Relaxed structures: Fd-3m Ag2MoO4(111) on P63/mmc MoSe2(0001)

2 cells of Ag2MoO4(111) on 8 of MoSe2(0001), with [1-10] along [11-20]; the film is strained by +1.3% and +1.3% in the plane and −1.8% along its normal. The learned potential PET-MAD placed the film on the substrate, for up to three pairs of terminations. DFT then relaxed up to 6 Å on each side of the interface, with the rest of the substrate held and the rest of the film rigid, and the same atoms of each slab alone.

The interface (32 Ag, 48 Mo, 64 O and 64 Se atoms), relaxed in r2SCAN+rVV10:
208
Lattice="6.6199 0 0 0 11.466 0 0 0 60.48" pbc="T T F"
Se 1.66 0.955 7.188
Se 4.97 0.955 7.188
Se 0.005 3.822 7.188
Se 3.315 3.822 7.188
Se 1.66 6.688 7.188
Se 4.97 6.688 7.188
Se 0.005 9.555 7.188
Se 3.315 9.555 7.188
Mo 0.003 1.91 8.842
Mo 3.313 1.91 8.842
Mo 1.658 4.777 8.842
Mo 4.968 4.777 8.842
Mo 0.003 7.643 8.842
Mo 3.313 7.643 8.842
Mo 1.658 10.51 8.842
Mo 4.968 10.51 8.842
Se 1.657 0.954 10.491
Se 4.967 0.954 10.491
Se 0.002 3.82 10.491
Se 3.312 3.82 10.491
Se 1.657 6.687 10.491
Se 4.967 6.687 10.491
Se 0.002 9.553 10.491
Se 3.312 9.553 10.491
Se 0 1.911 13.776
Se 3.31 1.911 13.776
Se 1.655 4.777 13.776
Se 4.965 4.777 13.776
Se 0 7.644 13.776
Se 3.31 7.644 13.776
Se 1.655 10.51 13.776
Se 4.965 10.51 13.776
Mo 1.655 0.956 15.435
Mo 4.965 0.956 15.435
Mo 0 3.822 15.435
Mo 3.31 3.822 15.435
Mo 1.655 6.688 15.435
Mo 4.965 6.688 15.435
Mo 0 9.555 15.435
Mo 3.31 9.555 15.435
Se 0 1.911 17.095
Se 3.31 1.911 17.095
Se 1.655 4.777 17.095
Se 4.965 4.777 17.095
Se 0 7.644 17.095
Se 3.31 7.644 17.095
Se 1.655 10.51 17.095
Se 4.965 10.51 17.095
Se 1.655 0.956 20.339
Se 4.965 0.956 20.339
Se 0 3.822 20.339
Se 3.31 3.822 20.339
Se 1.655 6.688 20.339
Se 4.965 6.688 20.339
Se 0 9.555 20.339
Se 3.31 9.555 20.339
Mo 0 1.911 21.998
Mo 3.31 1.911 21.998
Mo 1.655 4.777 21.998
Mo 4.965 4.777 21.998
Mo 0 7.644 21.998
Mo 3.31 7.644 21.998
Mo 1.655 10.51 21.998
Mo 4.965 10.51 21.998
Se 1.655 0.956 23.657
Se 4.965 0.956 23.657
Se 0 3.822 23.657
Se 3.31 3.822 23.657
Se 1.655 6.688 23.657
Se 4.965 6.688 23.657
Se 0 9.555 23.657
Se 3.31 9.555 23.657
Se 6.618 1.865 26.942
Se 4.961 4.719 26.948
Se 0.002 7.593 26.943
Se 3.305 7.589 26.939
Se 1.651 10.466 26.939
Se 4.968 10.467 26.946
Se 3.31 1.869 26.951
Se 1.655 4.723 26.951
Mo 1.649 0.909 28.599
Mo 4.968 0.914 28.604
Mo 3.307 3.774 28.612
Mo 6.619 3.767 28.606
Mo 1.654 6.632 28.601
Mo 4.962 6.636 28.592
Mo 0.002 9.505 28.597
Mo 3.306 9.505 28.588
Se 0.002 1.86 30.274
Se 3.305 1.854 30.267
Se 1.646 4.727 30.273
Se 4.968 4.733 30.267
Se 3.314 7.597 30.254
Se 6.61 7.587 30.256
Se 1.661 10.465 30.259
Se 4.957 10.457 30.257
Ag 0.014 5.471 32.436
Ag 4.852 8.522 32.419
Ag 3.23 11.4 32.4
O 5.035 0.917 33.315
O 3.686 3.463 33.28
O 6.56 3.418 33.363
O 1.606 6.798 33.362
O 4.862 6.488 33.513
O 0.094 9.258 33.461
O 2.985 9.324 33.462
O 1.573 0.783 33.646
Mo 5.07 2.601 33.909
Mo 1.548 8.425 34.031
Ag 1.841 4.382 34.465
Ag 5.05 10.417 34.825
Mo 4.834 6.44 35.295
Mo 1.669 0.77 35.389
O 5.003 2.606 35.693
O 1.542 8.346 35.807
O 3.373 5.586 35.859
O 6.291 5.61 35.854
O 4.831 8.116 35.886
O 3.147 11.362 35.895
O 1.703 2.456 35.978
O 0.243 11.385 36.035
Ag 6.593 3.607 37.228
Ag 4.92 0.809 37.325
Ag 3.38 3.546 37.305
Ag 1.546 6.404 37.26
Ag 3.226 9.312 37.293
Ag 6.533 9.292 37.308
O 3.006 1.525 38.675
O 0.133 1.566 38.691
O 4.918 4.748 38.69
O 3.443 7.299 38.691
O 6.316 7.259 38.675
O 1.608 10.481 38.69
O 1.6 4.536 38.755
O 4.91 10.27 38.755
Mo 1.569 0.694 39.28
Mo 4.879 6.427 39.28
Ag 4.899 2.619 39.913
Ag 1.589 8.352 39.913
Mo 1.604 4.538 40.543
Mo 4.914 10.271 40.543
O 4.875 0.484 41.134
O 1.572 0.696 41.067
O 3.042 3.67 41.133
O 1.565 6.217 41.134
O 4.882 6.429 41.067
O 6.352 9.403 41.133
O 0.17 3.708 41.157
O 3.48 9.441 41.157
Ag 3.241 1.663 42.53
Ag 6.552 1.662 42.532
Ag 4.895 4.53 42.534
Ag 3.242 7.395 42.532
Ag 6.551 7.396 42.53
Ag 1.585 10.264 42.534
O 1.608 2.837 43.93
O 3.006 5.348 43.915
O 0.133 5.388 43.931
O 4.918 8.57 43.93
O 3.443 11.121 43.931
O 6.316 11.081 43.915
O 4.91 2.625 43.996
O 1.6 8.358 43.996
Mo 1.569 4.516 44.52
Mo 4.879 10.249 44.52
Ag 1.589 0.708 45.153
Ag 4.899 6.441 45.153
Mo 4.914 2.627 45.784
Mo 1.604 8.36 45.784
O 1.572 4.518 46.308
O 4.882 10.251 46.308
O 3.48 1.797 46.397
O 6.352 1.759 46.373
O 4.875 4.306 46.374
O 0.17 7.53 46.397
O 3.042 7.492 46.373
O 1.565 10.039 46.374
Ag 1.579 2.569 47.716
Ag 6.52 11.189 47.738
Ag 3.251 5.591 47.766
Ag 6.16 5.607 47.841
Ag 3.325 11.113 47.806
Ag 4.61 8.153 47.868
O 3.429 3.642 48.94
O 1.626 0.583 49.104
O 4.875 1.165 49.129
O 6.44 3.58 49.105
O 1.372 6.372 49.075
O 2.501 8.996 49.113
O 6.227 8.743 49.244
Mo 4.882 2.862 49.646
Mo 1.184 8.016 49.739
Ag 5.056 10.523 50.094
Ag 1.637 4.234 50.4
O 4.969 5.768 50.453
Mo 1.683 0.392 50.897
O 4.763 2.901 51.377
O 0.372 10.832 51.367
O 3.233 11.13 51.427
O 1.359 7.929 51.489
O 1.511 1.971 51.679
Mo 4.451 5.718 52.125
Ag 3.609 9.188 52.088
O 2.821 5.017 52.233
Ag 0.823 6.081 52.536
Ag 0.163 3.251 52.627
O 4.326 7.37 52.704
O 5.682 4.967 53.254

The strained slab of Fd-3m Ag2MoO4(111) alone (32 Ag, 16 Mo and 64 O atoms), relaxed in r2SCAN+rVV10:
112
Lattice="6.6199 0 0 0 11.466 0 0 0 34.56" pbc="T T F"
O 2.368 10.024 6.583
Ag 3.524 0.262 7.136
O 1.037 7.659 7.19
Ag 4.072 8.795 7.25
O 6.094 9.993 7.577
Mo 1.123 9.326 7.73
Ag 0.409 5.79 7.79
O 4.761 1.716 7.968
O 4.784 7.016 8.252
O 1.428 0.501 8.399
O 0.068 3.797 8.361
O 3.857 4.343 8.646
Mo 5.107 3.156 8.91
O 1.618 9.31 9.414
Ag 4.935 10.661 9.369
Ag 1.823 4.4 9.796
Mo 4.488 6.827 9.984
Mo 1.641 0.545 10.124
O 2.796 6.35 10.418
O 1.728 2.255 10.621
O 5.11 2.717 10.66
O 5.69 5.731 10.652
O 4.801 8.424 10.712
O 3.211 11.279 10.656
O 0.187 11.319 10.894
Ag 1.25 6.642 11.918
Ag 2.936 9.211 11.939
Ag 0.075 3.714 11.99
Ag 6.608 9.256 11.966
Ag 4.901 0.762 12.079
Ag 3.317 3.524 12.07
O 0.123 1.549 13.41
O 2.995 1.508 13.394
O 4.907 4.73 13.409
O 6.305 7.241 13.394
O 3.433 7.282 13.41
O 1.597 10.463 13.409
O 1.589 4.519 13.475
O 4.899 10.252 13.475
Mo 1.558 0.676 13.999
Mo 4.868 6.409 13.999
Ag 4.888 2.601 14.632
Ag 1.578 8.334 14.632
Mo 1.593 4.521 15.263
Mo 4.903 10.254 15.263
O 1.561 0.678 15.787
O 4.871 6.412 15.787
O 4.864 0.466 15.853
O 0.159 3.69 15.876
O 3.031 3.652 15.852
O 1.554 6.199 15.853
O 3.469 9.423 15.876
O 6.341 9.385 15.852
Ag 3.231 1.645 17.249
Ag 6.541 7.378 17.249
Ag 6.542 1.644 17.251
Ag 4.885 4.513 17.253
Ag 3.232 7.377 17.251
Ag 1.575 10.246 17.253
O 1.597 2.819 18.65
O 2.995 5.33 18.634
O 0.123 5.371 18.65
O 4.907 8.552 18.65
O 3.433 11.104 18.65
O 6.305 11.063 18.634
O 4.899 2.608 18.715
O 1.589 8.341 18.715
Mo 1.558 4.498 19.239
Mo 4.868 10.231 19.239
Ag 1.578 0.69 19.872
Ag 4.888 6.423 19.872
Mo 4.903 2.61 20.503
Mo 1.593 8.343 20.503
O 1.561 4.5 21.027
O 4.871 10.233 21.027
O 6.341 1.741 21.092
O 3.469 1.779 21.116
O 4.864 4.288 21.093
O 0.159 7.512 21.116
O 3.031 7.474 21.092
O 1.554 10.021 21.093
Ag 1.569 2.551 22.435
Ag 3.24 5.573 22.485
Ag 3.314 11.095 22.525
Ag 6.509 11.171 22.457
Ag 6.15 5.59 22.56
Ag 4.599 8.136 22.588
O 3.418 3.624 23.659
O 1.616 0.565 23.823
O 4.864 1.148 23.848
O 6.429 3.562 23.824
O 1.361 6.355 23.794
O 2.491 8.978 23.832
O 6.217 8.726 23.963
Mo 4.871 2.844 24.366
Mo 1.173 7.998 24.459
Ag 5.045 10.505 24.813
Ag 1.626 4.216 25.119
O 4.958 5.751 25.172
Mo 1.673 0.374 25.616
O 4.753 2.884 26.096
O 0.361 10.815 26.087
O 3.222 11.112 26.146
O 1.349 7.911 26.208
O 1.5 1.954 26.399
Mo 4.441 5.7 26.844
Ag 3.598 9.171 26.807
O 2.81 4.999 26.953
Ag 0.152 3.233 27.346
Ag 0.812 6.063 27.255
O 4.316 7.352 27.424
O 5.671 4.95 27.973

The interface (32 Ag, 48 Mo, 64 O and 64 Se atoms), relaxed in r2SCAN+rVV10:
208
Lattice="6.6199 0 0 0 11.466 0 0 0 61.44" pbc="T T F"
Se 1.66 0.955 6.771
Se 4.97 0.955 6.771
Se 0.005 3.822 6.771
Se 3.315 3.822 6.771
Se 1.66 6.688 6.771
Se 4.97 6.688 6.771
Se 0.005 9.555 6.771
Se 3.315 9.555 6.771
Mo 0.003 1.91 8.426
Mo 3.313 1.91 8.426
Mo 1.658 4.777 8.426
Mo 4.968 4.777 8.426
Mo 0.003 7.643 8.426
Mo 3.313 7.643 8.426
Mo 1.658 10.51 8.426
Mo 4.968 10.51 8.426
Se 1.657 0.954 10.075
Se 4.967 0.954 10.075
Se 0.002 3.82 10.075
Se 3.312 3.82 10.075
Se 1.657 6.687 10.075
Se 4.967 6.687 10.075
Se 0.002 9.553 10.075
Se 3.312 9.553 10.075
Se 0 1.911 13.36
Se 3.31 1.911 13.36
Se 1.655 4.777 13.36
Se 4.965 4.777 13.36
Se 0 7.644 13.36
Se 3.31 7.644 13.36
Se 1.655 10.51 13.36
Se 4.965 10.51 13.36
Mo 1.655 0.956 15.019
Mo 4.965 0.956 15.019
Mo 0 3.822 15.019
Mo 3.31 3.822 15.019
Mo 1.655 6.688 15.019
Mo 4.965 6.688 15.019
Mo 0 9.555 15.019
Mo 3.31 9.555 15.019
Se 0 1.911 16.678
Se 3.31 1.911 16.678
Se 1.655 4.777 16.678
Se 4.965 4.777 16.678
Se 0 7.644 16.678
Se 3.31 7.644 16.678
Se 1.655 10.51 16.678
Se 4.965 10.51 16.678
Se 1.655 0.956 19.923
Se 4.965 0.956 19.923
Se 0 3.822 19.923
Se 3.31 3.822 19.923
Se 1.655 6.688 19.923
Se 4.965 6.688 19.923
Se 0 9.555 19.923
Se 3.31 9.555 19.923
Mo 0 1.911 21.582
Mo 3.31 1.911 21.582
Mo 1.655 4.777 21.582
Mo 4.965 4.777 21.582
Mo 0 7.644 21.582
Mo 3.31 7.644 21.582
Mo 1.655 10.51 21.582
Mo 4.965 10.51 21.582
Se 1.655 0.956 23.241
Se 4.965 0.956 23.241
Se 0 3.822 23.241
Se 3.31 3.822 23.241
Se 1.655 6.688 23.241
Se 4.965 6.688 23.241
Se 0 9.555 23.241
Se 3.31 9.555 23.241
Se 0.028 1.917 26.512
Se 3.322 1.917 26.512
Se 1.677 4.776 26.485
Se 4.987 4.788 26.503
Se 0.009 7.673 26.493
Se 3.348 7.674 26.493
Se 1.676 10.523 26.549
Se 4.986 10.509 26.52
Mo 1.68 6.707 28.113
Mo 1.675 0.976 28.191
Mo 4.985 0.961 28.156
Mo 0.02 3.836 28.161
Mo 3.333 3.836 28.161
Mo 4.988 6.699 28.16
Mo 0.014 9.56 28.19
Mo 3.339 9.56 28.191
Se -0.001 1.926 29.818
Se 3.35 1.927 29.82
Se 1.677 4.827 29.784
Se 4.987 4.791 29.823
Se 0.048 7.626 29.799
Se 3.312 7.628 29.804
Se 4.986 10.533 29.837
Se 1.676 10.522 29.86
O 1.64 3.059 31.962
O 5.048 8.298 32.099
Ag 1.723 10.673 32.49
Mo 1.56 2.823 33.649
Mo 5.037 8.847 33.706
O 3.693 10.064 33.83
O 1.421 1.044 33.961
O 0.105 9.469 34.088
O 0.134 3.709 34.292
O 3.062 3.49 34.377
O 4.675 7.436 34.721
Ag 4.92 2.542 35.304
Ag 3.208 5.586 35.322
Ag 3.346 0.031 35.418
Ag 6.537 5.609 35.4
Ag 1.566 8.24 35.445
Ag 6.435 11.361 35.448
O 4.898 9.787 36.733
O 2.988 1.649 36.832
O 0.033 1.775 36.759
O 4.82 4.454 36.849
O 1.535 10.194 36.842
O 1.612 4.216 36.866
O 6.266 7.246 36.911
O 3.193 7.406 36.917
Mo 1.533 2.538 37.373
Mo 4.782 8.141 37.354
Ag 4.858 0.535 38.033
Ag 1.508 6.275 38.156
Mo 4.831 4.408 38.618
Mo 1.521 10.141 38.618
O 1.489 2.517 39.142
O 4.799 8.25 39.142
O 4.792 2.73 39.208
O 3.397 5.239 39.231
O 6.269 5.276 39.207
O 1.482 8.463 39.208
O 0.087 10.972 39.231
O 2.959 11.009 39.207
Ag 3.159 1.551 40.604
Ag 6.47 1.551 40.606
Ag 1.503 4.416 40.609
Ag 3.16 7.284 40.606
Ag 6.468 7.284 40.604
Ag 4.813 10.149 40.609
O 1.525 0.377 42.005
O 3.361 3.558 42.005
O 6.233 3.599 41.989
O 4.835 6.11 42.005
O 0.051 9.291 42.005
O 2.923 9.332 41.989
O 4.827 0.588 42.07
O 1.517 6.321 42.07
Mo 4.796 4.43 42.594
Mo 1.486 10.163 42.594
Ag 1.506 2.506 43.228
Ag 4.816 8.239 43.228
Mo 4.831 0.586 43.858
Mo 1.521 6.319 43.858
O 6.269 1.454 44.447
O 4.799 4.428 44.382
O 1.482 4.641 44.448
O 2.959 7.187 44.447
O 1.489 10.161 44.382
O 4.792 10.374 44.448
O 3.397 1.417 44.471
O 0.087 7.15 44.471
Ag 1.503 0.594 45.849
Ag 3.16 3.462 45.847
Ag 6.468 3.462 45.845
Ag 4.813 6.327 45.849
Ag 3.159 9.195 45.845
Ag 6.47 9.195 45.847
O 4.835 2.288 47.245
O 0.051 5.469 47.246
O 2.923 5.51 47.23
O 1.525 8.021 47.245
O 3.361 11.202 47.246
O 6.233 11.243 47.23
O 1.517 2.499 47.311
O 4.827 8.232 47.311
Mo 4.796 0.608 47.835
Mo 1.486 6.341 47.835
Ag 4.764 4.427 48.329
Ag 1.586 10.139 48.347
Mo 1.455 2.555 49.085
Mo 4.929 8.187 49.09
O 6.381 9.168 49.541
O 4.806 0.599 49.611
O 6.508 3.198 49.598
O 1.452 6.342 49.599
O 4.962 6.475 49.556
O 1.657 0.898 49.689
O 2.79 3.566 49.679
O 3.469 8.936 49.717
Ag 6.573 10.927 50.941
Ag 4.801 2.819 51.009
Ag 2.864 11.012 50.968
Ag 3.042 5.298 51.149
Ag 1.329 8.312 51.138
Ag 6.219 5.476 51.237
O 5.736 7.822 51.86
O 0.892 3.95 52.209
O 2.932 7.208 52.297
O 3.194 2.139 52.445
O 0.397 1.054 52.481
O 3.923 10.04 52.638
Mo 4.3 8.263 52.831
Ag 4.858 0.625 52.922
Mo 1.476 2.445 52.958
O 4.647 7.95 54.455
O 1.413 2.604 54.642

The strained slab of Fd-3m Ag2MoO4(111) alone (32 Ag, 16 Mo and 64 O atoms), relaxed in r2SCAN+rVV10:
112
Lattice="6.6199 0 0 0 11.466 0 0 0 35.84" pbc="T T F"
O 4.913 8.176 6.536
O 1.642 2.813 6.71
Mo 4.857 8.338 8.216
Ag 1.464 10.181 8.219
Mo 2.028 2.5 8.324
O 2.467 0.735 8.495
O 3.137 8.642 8.735
O 5.936 9.736 8.689
O 3.369 3.596 8.85
O 5.449 6.831 8.966
O 0.593 2.877 9.331
Ag 0.099 5.309 9.949
Ag 5.008 2.477 9.984
Ag 3.305 5.49 9.988
Ag 1.538 7.991 10.158
Ag 3.452 11.203 10.188
Ag 6.364 11.331 10.204
O 2.891 1.843 11.426
O 4.888 4.426 11.544
O 3.56 7.181 11.477
O 4.667 9.864 11.462
O 1.53 10.176 11.532
O 6.596 1.558 11.642
O 1.353 4.289 11.585
O 6.472 7.58 11.56
Mo 1.415 2.571 12.05
Mo 4.89 8.208 12.059
Ag 4.745 0.63 12.777
Ag 1.584 6.332 12.791
Mo 4.86 4.43 13.309
Mo 1.55 10.163 13.309
O 1.518 2.539 13.833
O 4.828 8.272 13.833
O 4.82 2.751 13.9
O 3.425 5.26 13.923
O 6.297 5.298 13.899
O 1.51 8.484 13.9
O 0.116 10.993 13.923
O 2.987 11.031 13.899
Ag 3.187 1.572 15.296
Ag 6.498 1.573 15.298
Ag 1.531 4.438 15.3
Ag 3.188 7.306 15.298
Ag 6.497 7.305 15.296
Ag 4.841 10.171 15.3
O 1.554 0.398 16.697
O 3.389 3.58 16.697
O 6.262 3.62 16.681
O 4.864 6.131 16.697
O 0.079 9.313 16.697
O 2.952 9.354 16.681
O 4.856 0.61 16.762
O 1.546 6.343 16.762
Mo 4.824 4.452 17.286
Mo 1.514 10.185 17.286
Ag 1.534 2.527 17.919
Ag 4.844 8.26 17.919
Mo 4.86 0.608 18.55
Mo 1.55 6.341 18.55
O 6.297 1.476 19.139
O 4.828 4.45 19.074
O 1.51 4.662 19.14
O 2.987 7.209 19.139
O 1.518 10.183 19.074
O 4.82 10.395 19.14
O 3.425 1.438 19.163
O 0.116 7.171 19.163
Ag 1.531 0.616 20.54
Ag 3.188 3.484 20.538
Ag 6.497 3.483 20.536
Ag 4.841 6.348 20.54
Ag 3.187 9.216 20.536
Ag 6.498 9.217 20.538
O 4.864 2.309 21.937
O 0.079 5.491 21.937
O 2.952 5.531 21.921
O 1.554 8.042 21.937
O 3.389 11.224 21.937
O 6.262 11.264 21.921
O 1.546 2.521 22.002
O 4.856 8.254 22.002
Mo 4.824 0.63 22.526
Mo 1.514 6.363 22.526
Ag 4.792 4.449 23.02
Ag 1.615 10.161 23.038
Mo 1.483 2.576 23.777
Mo 4.958 8.209 23.782
O 4.991 6.496 24.248
O 6.409 9.19 24.233
O 4.834 0.62 24.302
O 6.536 3.22 24.29
O 1.481 6.364 24.291
O 1.686 0.919 24.38
O 2.818 3.588 24.37
O 3.497 8.957 24.408
Ag 6.601 10.949 25.632
Ag 4.83 2.841 25.701
Ag 2.893 11.033 25.659
Ag 3.07 5.32 25.84
Ag 1.358 8.333 25.829
Ag 6.247 5.498 25.929
O 5.765 7.844 26.551
O 0.921 3.972 26.9
O 2.961 7.23 26.989
O 3.223 2.16 27.137
O 0.426 1.075 27.172
O 3.952 10.062 27.33
Mo 4.328 8.284 27.522
Ag 4.887 0.646 27.613
Mo 1.505 2.467 27.649
O 4.675 7.971 29.146
O 1.442 2.626 29.333
